Relaxed structures from a DFT study of AlF adsorbed on Al/Rh-terminated RhAl(110)

They can include metastable forms and reference structures, such as a clean host or a free molecule. Learned potentials proposed many of the starting structures, and made any amorphous part.

A slab (Al33FRh32), relaxed in rev-vdW-DF2 with the first 32 atoms held:
66
Lattice="10.3569 0 0 -3.4523 9.7646 0 0 0 22.5" pbc="T T F"
Rh 0.863 1.221 6
Al 3.452 1.221 6
Rh 6.042 1.221 6
Al 8.631 1.221 6
Al 0 3.662 6
Rh 2.589 3.662 6
Al 5.178 3.662 6
Rh 7.768 3.662 6
Rh -0.863 6.103 6
Al 1.726 6.103 6
Rh 4.315 6.103 6
Al 6.905 6.103 6
Al -1.726 8.544 6
Rh 0.863 8.544 6
Al 3.452 8.544 6
Rh 6.042 8.544 6
Al 0 0 8.114
Rh 2.589 0 8.114
Al 5.178 0 8.114
Rh 7.768 0 8.114
Rh -0.863 2.441 8.114
Al 1.726 2.441 8.114
Rh 4.315 2.441 8.114
Al 6.905 2.441 8.114
Al -1.726 4.882 8.114
Rh 0.863 4.882 8.114
Al 3.452 4.882 8.114
Rh 6.042 4.882 8.114
Rh -2.589 7.324 8.114
Al 0 7.324 8.114
Rh 2.589 7.324 8.114
Al 5.179 7.324 8.114
Rh 0.852 1.232 10.194
Al 3.452 1.221 10.242
Rh 6.053 1.209 10.194
Rh 2.583 3.665 10.185
Al 5.173 3.666 10.242
Rh 7.782 3.655 10.194
Rh -0.858 6.098 10.185
Rh 4.31 6.108 10.185
Al 6.905 6.103 10.242
Al -1.72 8.54 10.242
Rh 0.869 8.541 10.185
Rh 6.027 8.551 10.194
Al 8.631 1.221 10.261
Al 0.008 3.673 10.251
Al 1.726 6.103 10.256
Al 3.444 8.533 10.251
Rh 4.295 2.443 12.241
Rh 6.033 4.901 12.241
Rh -2.581 7.305 12.241
Rh -0.843 9.763 12.241
Rh 7.783 0.022 12.328
Rh 9.478 2.42 12.328
Rh 0.858 4.875 12.266
Rh 2.595 7.331 12.266
Al 6.846 2.483 12.373
Al 3.454 4.881 12.437
Al -0.001 7.324 12.438
Al -3.394 9.723 12.371
Al 5.191 0.007 12.475
Al 1.713 2.434 12.476
Al 8.629 4.868 12.475
Al 5.181 7.338 12.476
Al 8.63 1.221 14.265
F 8.632 1.22 15.922

A slab (Al33FRh32), relaxed in rev-vdW-DF2 with the first 32 atoms held:
66
Lattice="10.3569 0 0 -3.4523 9.7646 0 0 0 22.5" pbc="T T F"
Rh 0.863 1.221 6
Al 3.452 1.221 6
Rh 6.042 1.221 6
Al 8.631 1.221 6
Al 0 3.662 6
Rh 2.589 3.662 6
Al 5.178 3.662 6
Rh 7.768 3.662 6
Rh -0.863 6.103 6
Al 1.726 6.103 6
Rh 4.315 6.103 6
Al 6.905 6.103 6
Al -1.726 8.544 6
Rh 0.863 8.544 6
Al 3.452 8.544 6
Rh 6.042 8.544 6
Al 0 0 8.114
Rh 2.589 0 8.114
Al 5.178 0 8.114
Rh 7.768 0 8.114
Rh -0.863 2.441 8.114
Al 1.726 2.441 8.114
Rh 4.315 2.441 8.114
Al 6.905 2.441 8.114
Al -1.726 4.882 8.114
Rh 0.863 4.882 8.114
Al 3.452 4.882 8.114
Rh 6.042 4.882 8.114
Rh -2.589 7.324 8.114
Al 0 7.324 8.114
Rh 2.589 7.324 8.114
Al 5.179 7.324 8.114
Rh 0.875 1.209 10.195
Rh 6.031 1.232 10.194
Al 8.631 1.221 10.242
Al -0.005 3.666 10.242
Rh 2.604 3.656 10.194
Rh 7.762 3.665 10.185
Rh -0.868 6.108 10.185
Al 1.726 6.103 10.242
Rh 4.321 6.098 10.185
Al 3.458 8.54 10.242
Rh 6.048 8.541 10.185
Rh 0.848 8.551 10.195
Al 3.453 1.221 10.261
Al 5.186 3.673 10.251
Al 6.905 6.103 10.256
Al -1.734 8.533 10.252
Rh 9.475 2.443 12.241
Rh 0.855 4.901 12.241
Rh 2.598 7.305 12.241
Rh 4.336 9.763 12.241
Rh 2.605 0.022 12.329
Rh 4.3 2.419 12.329
Rh 6.036 4.875 12.265
Rh -2.584 7.331 12.266
Al 1.668 2.483 12.373
Al -1.724 4.881 12.437
Al 5.177 7.324 12.437
Al 1.786 9.724 12.372
Al 0.013 0.007 12.475
Al 6.892 2.435 12.475
Al 3.451 4.868 12.475
Al 0.002 7.338 12.475
Al 3.455 1.221 14.267
F 3.442 1.214 15.923
